Relaxed structures from a DFT study of these cases:
- a 2-atom Cu cluster on Si(100)-(2×1), with one Cl on each dimer atom
- a single Cu adatom on Si(100)-(2×1), with one Cl on each dimer atom
- a 3-atom Cu cluster on Si(100)-(2×1), with one Cl on each dimer atom
- a 4-atom Cu cluster on Si(100)-(2×1), with one Cl on each dimer atom
- a 5-atom Cu cluster on Si(100)-(2×1), with one Cl on each dimer atom
- a 6-atom Cu cluster on Si(100)-(2×1), with one Cl on each dimer atom

They can include metastable forms and reference structures, such as a clean host or a free molecule. Learned potentials proposed many of the starting structures, and made any amorphous part.

A slab (Cl8Cu5H16Si56, net moment 1 μB), relaxed in r2SCAN+rVV10 with the first 32 atoms held:
85
Lattice="10.8715 0 0 0 10.8715 0 0 0 29.4" pbc="T T F"
H 0.806 0.807 2.004
H 6.24 0.805 2
H 1.913 1.914 2.004
H 7.35 1.915 2
H 3.524 3.525 2.004
H 8.958 3.523 2
H 4.631 4.632 2.004
H 10.068 4.633 2
H 0.804 6.241 2
H 6.241 6.242 2.004
H 1.914 7.351 2
H 7.349 7.35 2.004
H 3.522 8.959 2
H 8.959 8.96 2.004
H 4.632 10.069 2
H 10.066 10.068 2.004
Si 0 0.001 2.927
Si 5.436 0.001 2.927
Si 2.718 2.719 2.927
Si 8.154 2.719 2.927
Si 0 5.437 2.927
Si 5.436 5.437 2.927
Si 2.718 8.155 2.927
Si 8.154 8.155 2.927
Si 4.077 1.36 4.286
Si 9.513 1.36 4.286
Si 1.359 4.078 4.286
Si 6.795 4.078 4.286
Si 4.077 6.796 4.286
Si 9.513 6.796 4.286
Si 1.359 9.514 4.286
Si 6.795 9.514 4.286
Si 8.15 0.01 5.638
Si 5.456 2.705 5.643
Si 10.857 2.727 5.647
Si 2.697 5.467 5.635
Si 0.02 8.138 5.649
Si 5.415 8.168 5.633
Si 2.729 10.858 5.635
Si 8.164 5.422 5.656
Si 1.341 1.329 6.949
Si 4.064 4.087 6.921
Si 6.808 1.35 7.045
Si 6.763 6.79 6.951
Si 4.075 9.514 7.031
Si 9.517 9.509 6.952
Si 9.524 4.077 7.067
Si 1.385 6.818 7.076
Si 2.711 2.714 8.226
Si 5.379 5.45 8.292
Si 8.128 8.155 8.26
Si 0.02 10.823 8.322
Si 5.426 0 8.405
Si 8.171 2.694 8.444
Si 0.031 5.44 8.449
Si 2.736 8.203 8.477
Si 9.606 1.316 9.743
Si 3.967 1.364 9.657
Si 1.418 3.988 9.708
Si 6.755 4.128 9.673
Si 9.459 6.842 9.682
Si 6.811 9.48 9.747
Si 4.127 6.83 9.839
Si 1.395 9.603 9.866
Si 4.958 3.17 10.822
Si 3.241 4.846 10.906
Si 7.71 5.864 10.908
Si 10.309 8.626 10.939
Si 8.665 10.376 10.897
Si 0.522 2.227 10.985
Si 6.04 7.586 11.004
Si 2.207 0.51 11.251
Cu 3.766 9.349 11.556
Cu 4.426 0.731 11.882
Cu 3.034 7.113 11.909
Cu 6.066 9.861 11.989
Cu 1.529 8.945 12.173
Cl 10.733 2.971 12.796
Cl 8.167 5.18 12.8
Cl 5.379 2.658 12.87
Cl 8.102 10.826 12.904
Cl 2.751 5.099 12.998
Cl 10.38 7.885 12.954
Cl 5.921 7.691 13.174
Cl 1.294 10.853 13.442

A slab (Cl8Cu5H16Si56), relaxed in r2SCAN+rVV10 with the first 32 atoms held:
85
Lattice="10.8715 0 0 0 10.8715 0 0 0 29.4" pbc="T T F"
H 0.806 0.807 2.004
H 6.24 0.805 2
H 1.913 1.914 2.004
H 7.35 1.915 2
H 3.524 3.525 2.004
H 8.958 3.523 2
H 4.631 4.632 2.004
H 10.068 4.633 2
H 0.804 6.241 2
H 6.241 6.242 2.004
H 1.914 7.351 2
H 7.349 7.35 2.004
H 3.522 8.959 2
H 8.959 8.96 2.004
H 4.632 10.069 2
H 10.066 10.068 2.004
Si 0 0.001 2.927
Si 5.436 0.001 2.927
Si 2.718 2.719 2.927
Si 8.154 2.719 2.927
Si 0 5.437 2.927
Si 5.436 5.437 2.927
Si 2.718 8.155 2.927
Si 8.154 8.155 2.927
Si 4.077 1.36 4.286
Si 9.513 1.36 4.286
Si 1.359 4.078 4.286
Si 6.795 4.078 4.286
Si 4.077 6.796 4.286
Si 9.513 6.796 4.286
Si 1.359 9.514 4.286
Si 6.795 9.514 4.286
Si 8.137 0.013 5.633
Si 5.447 2.702 5.633
Si 8.171 5.422 5.65
Si 2.709 5.452 5.641
Si 0.016 8.146 5.641
Si 5.423 8.167 5.63
Si 2.73 10.86 5.63
Si 10.857 2.736 5.65
Si 1.368 1.356 6.945
Si 4.083 4.072 6.941
Si 6.791 6.805 6.945
Si 9.506 9.52 6.94
Si 6.801 1.367 7.042
Si 1.387 6.823 7.048
Si 4.07 9.507 7.022
Si 9.516 4.081 7.076
Si 5.433 5.444 8.245
Si 0.007 10.87 8.245
Si 2.715 2.722 8.261
Si 8.158 8.151 8.259
Si 8.133 2.699 8.44
Si 0.034 5.471 8.414
Si 5.429 10.867 8.379
Si 2.752 8.189 8.454
Si 9.573 1.318 9.689
Si 1.439 4.081 9.691
Si 6.753 4.14 9.689
Si 9.515 6.875 9.69
Si 4.182 6.754 9.768
Si 1.316 9.618 9.766
Si 3.946 1.534 9.884
Si 6.971 9.382 9.882
Cu 5.219 10.653 10.562
Cu 3.473 8.913 10.689
Si 1.969 0.665 10.939
Si 0.376 2.403 10.889
Si 4.922 3.378 10.921
Si 3.189 5.009 10.944
Si 7.836 5.814 10.889
Si 6.1 7.41 10.94
Si 10.443 8.625 10.943
Si 8.813 10.358 10.92
Cu 3.788 0.008 12.335
Cu 5.426 9.225 12.342
Cu 6.113 0.676 12.61
Cl 10.692 2.96 12.791
Cl 8.395 5.258 12.791
Cl 8.393 0.088 12.935
Cl 5.526 2.959 12.935
Cl 2.617 5.494 12.868
Cl 0.059 8.053 12.866
Cl 1.83 0.34 13.179
Cl 5.777 7.269 13.181

A slab (Cl8Cu5H16Si56, net moment 1 μB), relaxed in r2SCAN+rVV10 with the first 32 atoms held:
85
Lattice="10.8715 0 0 0 10.8715 0 0 0 29.4" pbc="T T F"
H 0.806 0.807 2.004
H 6.24 0.805 2
H 1.913 1.914 2.004
H 7.35 1.915 2
H 3.524 3.525 2.004
H 8.958 3.523 2
H 4.631 4.632 2.004
H 10.068 4.633 2
H 0.804 6.241 2
H 6.241 6.242 2.004
H 1.914 7.351 2
H 7.349 7.35 2.004
H 3.522 8.959 2
H 8.959 8.96 2.004
H 4.632 10.069 2
H 10.066 10.068 2.004
Si 0 0.001 2.927
Si 5.436 0.001 2.927
Si 2.718 2.719 2.927
Si 8.154 2.719 2.927
Si 0 5.437 2.927
Si 5.436 5.437 2.927
Si 2.718 8.155 2.927
Si 8.154 8.155 2.927
Si 4.077 1.36 4.286
Si 9.513 1.36 4.286
Si 1.359 4.078 4.286
Si 6.795 4.078 4.286
Si 4.077 6.796 4.286
Si 9.513 6.796 4.286
Si 1.359 9.514 4.286
Si 6.795 9.514 4.286
Si 8.144 0.014 5.64
Si 5.465 2.694 5.644
Si 10.852 2.74 5.631
Si 8.164 5.425 5.637
Si 2.688 5.457 5.628
Si 5.42 8.178 5.646
Si 0.022 8.135 5.657
Si 2.737 10.848 5.652
Si 1.359 1.373 6.927
Si 4.07 4.086 6.897
Si 6.817 6.823 6.941
Si 9.519 9.525 6.949
Si 9.518 4.089 7.036
Si 6.807 1.339 7.071
Si 1.362 6.776 7.082
Si 4.075 9.502 7.086
Si 2.745 2.715 8.237
Si 5.385 5.489 8.201
Si 10.861 0.047 8.266
Si 8.196 8.156 8.298
Si 8.157 2.754 8.434
Si 10.86 5.409 8.458
Si 2.716 8.121 8.482
Si 5.47 10.84 8.466
Si 6.684 4.222 9.635
Si 4.075 1.419 9.686
Si 1.321 9.597 9.688
Si 9.603 1.383 9.816
Si 1.502 3.986 9.792
Si 4.164 6.747 9.778
Si 9.456 6.842 9.828
Si 6.863 9.421 9.765
Cu 8.58 3.401 10.807
Cu 10.49 4.854 10.772
Si 2.358 0.421 10.904
Si 5.002 3.206 10.904
Si 10.358 8.85 10.928
Si 0.661 2.11 10.982
Si 3.309 4.896 10.955
Si 5.993 7.588 11.009
Si 8.601 10.466 10.951
Si 7.681 5.836 11.076
Cu 10.448 6.795 12.053
Cl 5.626 2.733 12.817
Cu 8.893 4.955 12.756
Cl 3.012 10.708 12.769
Cl 8.088 0.084 12.887
Cl 5.436 8.109 12.929
Cl 2.797 5.266 12.986
Cl 0.449 2.298 13.072
Cu 0.442 4.793 13.055
Cl 0.006 8.736 13.063
Cl 9.791 4.97 14.781

A slab (Cl8Cu5H16Si56), relaxed in PBEsol with the first 32 atoms held:
85
Lattice="10.8715 0 0 0 10.8715 0 0 0 29.4" pbc="T T F"
H 0.806 0.807 2.004
H 6.24 0.805 2
H 1.913 1.914 2.004
H 7.35 1.915 2
H 3.524 3.525 2.004
H 8.958 3.523 2
H 4.631 4.632 2.004
H 10.068 4.633 2
H 0.804 6.241 2
H 6.241 6.242 2.004
H 1.914 7.351 2
H 7.349 7.35 2.004
H 3.522 8.959 2
H 8.959 8.96 2.004
H 4.632 10.069 2
H 10.066 10.068 2.004
Si 0 0.001 2.927
Si 5.436 0.001 2.927
Si 2.718 2.719 2.927
Si 8.154 2.719 2.927
Si 0 5.437 2.927
Si 5.436 5.437 2.927
Si 2.718 8.155 2.927
Si 8.154 8.155 2.927
Si 4.077 1.36 4.286
Si 9.513 1.36 4.286
Si 1.359 4.078 4.286
Si 6.795 4.078 4.286
Si 4.077 6.796 4.286
Si 9.513 6.796 4.286
Si 1.359 9.514 4.286
Si 6.795 9.514 4.286
Si 8.145 0.011 5.633
Si 5.441 2.718 5.64
Si 10.854 2.736 5.643
Si 2.708 5.447 5.639
Si 8.162 5.425 5.646
Si 0.022 8.139 5.636
Si 5.431 8.159 5.63
Si 2.724 10.863 5.627
Si 1.349 1.349 6.941
Si 9.517 9.507 6.936
Si 6.786 1.356 7.019
Si 4.075 4.088 6.966
Si 1.382 6.807 7.043
Si 6.776 6.784 6.96
Si 4.078 9.513 6.998
Si 9.518 4.09 7.056
Si 8.162 8.142 8.245
Si 2.713 2.696 8.254
Si 5.387 5.471 8.316
Si 10.868 10.857 8.266
Si 8.131 2.719 8.398
Si 0.026 5.458 8.424
Si 2.761 8.173 8.417
Si 5.424 10.852 8.379
Si 9.546 1.328 9.665
Si 4.022 1.352 9.698
Si 1.407 4.018 9.683
Si 6.745 4.128 9.685
Si 9.469 6.839 9.697
Si 6.81 9.441 9.678
Si 1.348 9.555 9.723
Si 4.111 6.835 9.854
Si 4.944 3.19 10.823
Si 8.639 10.383 10.8
Si 2.085 0.592 10.906
Si 0.413 2.283 10.877
Si 3.236 4.844 10.871
Si 7.726 5.855 10.89
Si 10.306 8.687 10.853
Si 6.07 7.567 10.98
Cu 3.968 9.069 11.205
Cu 4.316 0.514 11.87
Cu 2.995 7.037 11.925
Cu 6.142 9.869 11.895
Cu 1.698 9.043 11.971
Cl 8.08 0 12.821
Cl 5.348 2.566 12.826
Cl 10.705 2.808 12.793
Cl 8.297 5.261 12.789
Cl 2.692 5.082 12.989
Cl 10.602 8.253 12.959
Cl 2.211 0.365 13.139
Cl 5.97 7.721 13.148

A slab (Cl8Cu5H16Si56, net moment 1 μB), relaxed in rev-vdW-DF2 with the first 32 atoms held:
85
Lattice="10.8715 0 0 0 10.8715 0 0 0 29.4" pbc="T T F"
H 0.806 0.807 2.004
H 6.24 0.805 2
H 1.913 1.914 2.004
H 7.35 1.915 2
H 3.524 3.525 2.004
H 8.958 3.523 2
H 4.631 4.632 2.004
H 10.068 4.633 2
H 0.804 6.241 2
H 6.241 6.242 2.004
H 1.914 7.351 2
H 7.349 7.35 2.004
H 3.522 8.959 2
H 8.959 8.96 2.004
H 4.632 10.069 2
H 10.066 10.068 2.004
Si 0 0.001 2.927
Si 5.436 0.001 2.927
Si 2.718 2.719 2.927
Si 8.154 2.719 2.927
Si 0 5.437 2.927
Si 5.436 5.437 2.927
Si 2.718 8.155 2.927
Si 8.154 8.155 2.927
Si 4.077 1.36 4.286
Si 9.513 1.36 4.286
Si 1.359 4.078 4.286
Si 6.795 4.078 4.286
Si 4.077 6.796 4.286
Si 9.513 6.796 4.286
Si 1.359 9.514 4.286
Si 6.795 9.514 4.286
Si 8.15 0.008 5.649
Si 2.697 5.468 5.645
Si 5.414 8.17 5.645
Si 2.73 10.856 5.647
Si 5.455 2.704 5.652
Si 10.859 2.726 5.654
Si 8.165 5.422 5.663
Si 0.019 8.139 5.66
Si 4.064 4.087 6.938
Si 1.341 1.328 6.967
Si 6.764 6.79 6.966
Si 9.517 9.509 6.976
Si 6.802 1.344 7.062
Si 9.527 4.079 7.078
Si 1.389 6.825 7.094
Si 4.072 9.511 7.057
Si 2.709 2.715 8.251
Si 5.379 5.452 8.316
Si 8.125 8.152 8.291
Si 0.027 10.819 8.353
Si 5.422 10.868 8.442
Si 8.172 2.691 8.454
Si 0.033 5.444 8.465
Si 2.736 8.203 8.52
Si 3.959 1.362 9.698
Si 1.413 3.994 9.737
Si 6.764 4.124 9.692
Si 9.467 6.839 9.717
Si 9.602 1.322 9.768
Si 6.806 9.474 9.79
Si 4.129 6.822 9.88
Si 1.401 9.608 9.923
Si 4.97 3.169 10.851
Si 3.243 4.835 10.943
Si 7.726 5.846 10.947
Si 8.663 10.384 10.932
Si 0.507 2.24 11.021
Si 10.306 8.629 10.982
Si 6.05 7.564 11.052
Si 2.202 0.531 11.29
Cu 3.736 9.357 11.652
Cu 4.427 0.747 11.981
Cu 3.024 7.092 11.987
Cu 6.064 9.861 12.061
Cu 1.494 8.898 12.289
Cl 10.719 2.98 12.848
Cl 5.408 2.685 12.925
Cl 8.166 5.143 12.85
Cl 10.303 7.884 13.022
Cl 8.123 10.846 12.961
Cl 2.757 5.041 13.06
Cl 5.912 7.645 13.236
Cl 1.297 0.003 13.494

A slab (Cl8Cu5H16Si56), relaxed in PBEsol with the first 32 atoms held:
85
Lattice="10.8715 0 0 0 10.8715 0 0 0 29.4" pbc="T T F"
H 0.806 0.807 2.004
H 6.24 0.805 2
H 1.913 1.914 2.004
H 7.35 1.915 2
H 3.524 3.525 2.004
H 8.958 3.523 2
H 4.631 4.632 2.004
H 10.068 4.633 2
H 0.804 6.241 2
H 6.241 6.242 2.004
H 1.914 7.351 2
H 7.349 7.35 2.004
H 3.522 8.959 2
H 8.959 8.96 2.004
H 4.632 10.069 2
H 10.066 10.068 2.004
Si 0 0.001 2.927
Si 5.436 0.001 2.927
Si 2.718 2.719 2.927
Si 8.154 2.719 2.927
Si 0 5.437 2.927
Si 5.436 5.437 2.927
Si 2.718 8.155 2.927
Si 8.154 8.155 2.927
Si 4.077 1.36 4.286
Si 9.513 1.36 4.286
Si 1.359 4.078 4.286
Si 6.795 4.078 4.286
Si 4.077 6.796 4.286
Si 9.513 6.796 4.286
Si 1.359 9.514 4.286
Si 6.795 9.514 4.286
Si 8.139 0.012 5.628
Si 5.447 2.704 5.628
Si 10.857 2.736 5.647
Si 8.171 5.422 5.647
Si 2.709 5.452 5.637
Si 0.016 8.146 5.637
Si 5.424 8.165 5.626
Si 2.728 10.861 5.626
Si 1.367 1.355 6.942
Si 4.083 4.073 6.939
Si 6.789 6.803 6.942
Si 9.508 9.52 6.937
Si 6.805 1.37 7.029
Si 1.389 6.826 7.037
Si 4.068 9.504 7.01
Si 9.519 4.085 7.069
Si 5.429 5.447 8.246
Si 0.009 10.866 8.245
Si 2.713 2.723 8.253
Si 8.159 8.148 8.251
Si 8.136 2.702 8.422
Si 0.039 5.476 8.402
Si 2.752 8.188 8.442
Si 5.43 10.868 8.353
Si 9.575 1.327 9.673
Si 1.444 4.09 9.681
Si 6.761 4.141 9.674
Si 9.524 6.88 9.681
Si 4.177 6.762 9.763
Si 1.323 9.613 9.762
Si 3.952 1.533 9.863
Si 6.97 9.388 9.86
Cu 5.222 10.655 10.536
Cu 3.486 8.926 10.658
Si 1.967 0.677 10.911
Si 0.376 2.412 10.871
Si 4.93 3.376 10.896
Si 3.201 5.005 10.934
Si 7.845 5.814 10.872
Si 6.112 7.409 10.913
Si 10.438 8.637 10.934
Si 8.81 10.367 10.896
Cu 3.792 0.019 12.312
Cu 5.436 9.23 12.319
Cu 6.124 0.687 12.57
Cl 10.69 2.951 12.784
Cl 8.385 5.256 12.784
Cl 8.359 0.097 12.912
Cl 5.533 2.925 12.912
Cl 2.638 5.477 12.868
Cl 0.039 8.074 12.868
Cl 1.849 0.366 13.151
Cl 5.804 7.288 13.153

A slab (Cl8Cu5H16Si56), relaxed in rev-vdW-DF2 with the first 32 atoms held:
85
Lattice="10.8715 0 0 0 10.8715 0 0 0 29.4" pbc="T T F"
H 0.806 0.807 2.004
H 6.24 0.805 2
H 1.913 1.914 2.004
H 7.35 1.915 2
H 3.524 3.525 2.004
H 8.958 3.523 2
H 4.631 4.632 2.004
H 10.068 4.633 2
H 0.804 6.241 2
H 6.241 6.242 2.004
H 1.914 7.351 2
H 7.349 7.35 2.004
H 3.522 8.959 2
H 8.959 8.96 2.004
H 4.632 10.069 2
H 10.066 10.068 2.004
Si 0 0.001 2.927
Si 5.436 0.001 2.927
Si 2.718 2.719 2.927
Si 8.154 2.719 2.927
Si 0 5.437 2.927
Si 5.436 5.437 2.927
Si 2.718 8.155 2.927
Si 8.154 8.155 2.927
Si 4.077 1.36 4.286
Si 9.513 1.36 4.286
Si 1.359 4.078 4.286
Si 6.795 4.078 4.286
Si 4.077 6.796 4.286
Si 9.513 6.796 4.286
Si 1.359 9.514 4.286
Si 6.795 9.514 4.286
Si 8.135 0.014 5.645
Si 5.448 2.7 5.645
Si 2.711 5.45 5.646
Si 0.014 8.147 5.646
Si 5.422 8.169 5.643
Si 2.732 10.859 5.643
Si 10.857 2.735 5.659
Si 8.17 5.423 5.659
Si 1.368 1.355 6.964
Si 4.086 4.075 6.959
Si 6.79 6.805 6.963
Si 9.51 9.523 6.958
Si 6.797 1.362 7.069
Si 9.514 4.08 7.089
Si 1.389 6.825 7.051
Si 4.072 9.508 7.051
Si 2.714 2.727 8.282
Si 5.433 5.448 8.277
Si 8.163 8.15 8.281
Si 0.01 10.87 8.276
Si 0.037 5.473 8.424
Si 5.427 10.864 8.434
Si 8.134 2.699 8.465
Si 2.749 8.185 8.477
Si 9.577 1.325 9.725
Si 1.44 4.093 9.716
Si 6.759 4.143 9.725
Si 9.527 6.876 9.715
Si 4.179 6.77 9.803
Si 1.332 9.615 9.801
Si 3.952 1.542 9.912
Si 6.979 9.388 9.91
Cu 5.206 10.639 10.656
Cu 3.455 8.893 10.816
Si 0.381 2.416 10.925
Si 7.85 5.819 10.925
Si 1.982 0.673 10.975
Si 4.923 3.388 10.96
Si 3.186 5.02 10.98
Si 6.109 7.421 10.977
Si 10.455 8.622 10.979
Si 8.823 10.359 10.96
Cu 3.781 0.011 12.488
Cu 5.429 9.217 12.494
Cu 6.121 0.682 12.724
Cl 10.699 2.976 12.842
Cl 8.412 5.264 12.841
Cl 2.599 5.497 12.917
Cl 0.062 8.034 12.915
Cl 8.429 0.083 12.997
Cl 5.522 2.993 12.996
Cl 1.776 0.33 13.236
Cl 5.768 7.215 13.239

A slab (Cl8Cu6H16Si56), relaxed in r2SCAN+rVV10 with the first 32 atoms held:
86
Lattice="10.8715 0 0 0 10.8715 0 0 0 29.4" pbc="T T F"
H 0.806 0.807 2.004
H 6.24 0.805 2
H 1.913 1.914 2.004
H 7.35 1.915 2
H 3.524 3.525 2.004
H 8.958 3.523 2
H 4.631 4.632 2.004
H 10.068 4.633 2
H 0.804 6.241 2
H 6.241 6.242 2.004
H 1.914 7.351 2
H 7.349 7.35 2.004
H 3.522 8.959 2
H 8.959 8.96 2.004
H 4.632 10.069 2
H 10.066 10.068 2.004
Si 0 0.001 2.927
Si 5.436 0.001 2.927
Si 2.718 2.719 2.927
Si 8.154 2.719 2.927
Si 0 5.437 2.927
Si 5.436 5.437 2.927
Si 2.718 8.155 2.927
Si 8.154 8.155 2.927
Si 4.077 1.36 4.286
Si 9.513 1.36 4.286
Si 1.359 4.078 4.286
Si 6.795 4.078 4.286
Si 4.077 6.796 4.286
Si 9.513 6.796 4.286
Si 1.359 9.514 4.286
Si 6.795 9.514 4.286
Si 8.127 0.021 5.649
Si 5.456 2.692 5.648
Si 2.707 5.456 5.633
Si 0.02 8.144 5.633
Si 5.417 8.173 5.633
Si 2.736 10.853 5.633
Si 10.857 2.734 5.654
Si 8.169 5.422 5.654
Si 1.378 1.359 6.941
Si 4.093 4.091 6.923
Si 6.793 6.815 6.941
Si 9.525 9.529 6.923
Si 1.388 6.824 7.035
Si 4.073 9.51 7.028
Si 6.777 1.342 7.096
Si 9.514 4.079 7.077
Si 2.743 2.734 8.254
Si 5.427 5.462 8.267
Si 8.168 8.18 8.255
Si 0.025 10.864 8.267
Si 0.036 5.472 8.416
Si 8.138 2.704 8.461
Si 2.75 8.186 8.463
Si 5.397 10.834 8.481
Si 9.593 1.323 9.705
Si 1.455 4.085 9.683
Si 6.758 4.159 9.704
Si 9.52 6.892 9.683
Si 4.169 6.799 9.8
Si 1.363 9.605 9.8
Si 3.994 1.505 9.87
Si 6.939 9.431 9.871
Cu 5.14 10.577 10.758
Si 0.445 2.368 10.902
Si 7.803 5.881 10.901
Cu 3.424 8.86 10.91
Si 2.084 0.613 11.023
Si 4.94 3.35 10.952
Si 3.205 5.014 10.969
Si 6.048 7.52 11.023
Si 10.449 8.642 10.969
Si 8.785 10.376 10.952
Cu 5.312 9.123 12.666
Cu 3.685 10.752 12.665
Cl 10.71 2.977 12.773
Cl 8.411 5.274 12.772
Cu 6.004 0.568 12.869
Cl 2.602 5.432 12.898
Cl 10.867 8.038 12.898
Cl 8.338 0.09 12.951
Cl 5.526 2.904 12.951
Cl 1.642 0.322 13.24
Cl 5.759 7.081 13.239
Cu 4.939 10.378 14.692

A slab (Cl8Cu6H16Si56), relaxed in r2SCAN+rVV10 with the first 32 atoms held:
86
Lattice="10.8715 0 0 0 10.8715 0 0 0 29.4" pbc="T T F"
H 0.806 0.807 2.004
H 6.24 0.805 2
H 1.913 1.914 2.004
H 7.35 1.915 2
H 3.524 3.525 2.004
H 8.958 3.523 2
H 4.631 4.632 2.004
H 10.068 4.633 2
H 0.804 6.241 2
H 6.241 6.242 2.004
H 1.914 7.351 2
H 7.349 7.35 2.004
H 3.522 8.959 2
H 8.959 8.96 2.004
H 4.632 10.069 2
H 10.066 10.068 2.004
Si 0 0.001 2.927
Si 5.436 0.001 2.927
Si 2.718 2.719 2.927
Si 8.154 2.719 2.927
Si 0 5.437 2.927
Si 5.436 5.437 2.927
Si 2.718 8.155 2.927
Si 8.154 8.155 2.927
Si 4.077 1.36 4.286
Si 9.513 1.36 4.286
Si 1.359 4.078 4.286
Si 6.795 4.078 4.286
Si 4.077 6.796 4.286
Si 9.513 6.796 4.286
Si 1.359 9.514 4.286
Si 6.795 9.514 4.286
Si 8.134 0.013 5.638
Si 5.45 2.692 5.636
Si 2.704 5.463 5.637
Si 0.019 8.143 5.639
Si 5.426 8.166 5.626
Si 2.729 10.863 5.626
Si 10.853 2.736 5.654
Si 8.172 5.42 5.654
Si 1.358 1.349 6.95
Si 4.077 4.075 6.916
Si 9.509 9.512 6.932
Si 6.793 6.803 6.952
Si 4.075 9.512 7.006
Si 6.77 1.331 7.066
Si 9.51 4.076 7.087
Si 1.382 6.824 7.066
Si 2.719 2.739 8.25
Si 5.432 5.413 8.253
Si 8.152 8.175 8.277
Si 10.87 10.847 8.271
Si 8.121 2.676 8.433
Si 0.031 5.474 8.431
Si 2.767 8.203 8.448
Si 5.388 10.821 8.45
Si 9.516 1.266 9.697
Si 1.419 4.063 9.698
Si 6.73 4.085 9.703
Si 9.51 6.883 9.698
Si 3.961 1.495 9.821
Si 4.177 6.663 9.814
Si 6.886 9.386 9.883
Si 1.26 9.625 9.867
Cu 3.255 8.652 10.629
Cu 4.922 10.412 10.635
Si 0.317 2.379 10.866
Si 7.847 5.764 10.868
Si 2.019 0.738 10.968
Si 4.928 3.267 10.962
Si 3.212 4.893 10.96
Si 6.125 7.379 10.962
Si 10.338 8.661 10.985
Si 8.692 10.355 10.982
Cu 4.985 8.843 12.436
Cu 3.249 10.222 12.453
Cu 5.677 0.322 12.704
Cu 2.511 7.862 12.685
Cl 10.599 2.949 12.752
Cl 8.435 5.216 12.761
Cl 5.508 2.701 12.946
Cl 2.627 5.472 12.935
Cl 8.164 0.062 12.958
Cl 0.006 8.097 12.958
Cl 6.023 7.158 13.239
Cl 2.05 0.919 13.258

A slab (Cl8Cu6H16Si56), relaxed in r2SCAN+rVV10 with the first 32 atoms held:
86
Lattice="10.8715 0 0 0 10.8715 0 0 0 29.4" pbc="T T F"
H 0.806 0.807 2.004
H 6.24 0.805 2
H 1.913 1.914 2.004
H 7.35 1.915 2
H 3.524 3.525 2.004
H 8.958 3.523 2
H 4.631 4.632 2.004
H 10.068 4.633 2
H 0.804 6.241 2
H 6.241 6.242 2.004
H 1.914 7.351 2
H 7.349 7.35 2.004
H 3.522 8.959 2
H 8.959 8.96 2.004
H 4.632 10.069 2
H 10.066 10.068 2.004
Si 0 0.001 2.927
Si 5.436 0.001 2.927
Si 2.718 2.719 2.927
Si 8.154 2.719 2.927
Si 0 5.437 2.927
Si 5.436 5.437 2.927
Si 2.718 8.155 2.927
Si 8.154 8.155 2.927
Si 4.077 1.36 4.286
Si 9.513 1.36 4.286
Si 1.359 4.078 4.286
Si 6.795 4.078 4.286
Si 4.077 6.796 4.286
Si 9.513 6.796 4.286
Si 1.359 9.514 4.286
Si 6.795 9.514 4.286
Si 8.14 0.011 5.639
Si 5.463 2.689 5.639
Si 10.843 2.744 5.633
Si 2.693 5.466 5.633
Si 5.426 8.168 5.64
Si 2.748 10.846 5.639
Si 8.17 5.432 5.657
Si 0.005 8.139 5.657
Si 1.354 1.358 6.895
Si 4.079 4.084 6.895
Si 6.809 6.83 6.964
Si 9.478 9.5 6.963
Si 6.805 1.338 7.066
Si 9.509 4.078 7.075
Si 1.36 6.8 7.074
Si 4.099 9.503 7.065
Si 2.685 2.752 8.192
Si 5.447 5.42 8.222
Si 0.017 10.861 8.22
Si 8.085 8.225 8.374
Si 5.436 0 8.469
Si 8.155 2.699 8.461
Si -0.001 5.439 8.466
Si 2.739 8.153 8.461
Si 3.978 1.46 9.607
Si 9.626 1.304 9.701
Si 1.43 4.008 9.709
Si 6.697 4.092 9.698
Si 4.135 6.684 9.704
Si 9.454 6.854 9.735
Si 1.344 9.611 9.695
Si 6.745 9.565 10.008
Si 0.558 2.194 10.928
Si 3.244 4.878 10.929
Si 7.692 5.842 10.908
Si 5.95 7.507 10.936
Si 10.467 8.617 10.908
Si 8.807 10.361 10.936
Si 2.241 0.472 11.014
Si 4.965 3.193 11.017
Cu 4.417 1.01 11.817
Cu 6.691 0.359 12.089
Cu 5.012 9.602 12.116
Cl 0.017 2.804 12.83
Cl 2.628 5.42 12.83
Cl 8.097 5.283 12.858
Cl 0.162 8.218 12.858
Cl 8.729 0.044 13.021
Cl 5.391 7.572 13.023
Cu 5.728 2.608 13.059
Cu 2.804 10.594 13.069
Cu 5.102 0.327 14.07
Cl 6.259 1.998 15.067
Cl 3.412 10.08 15.084
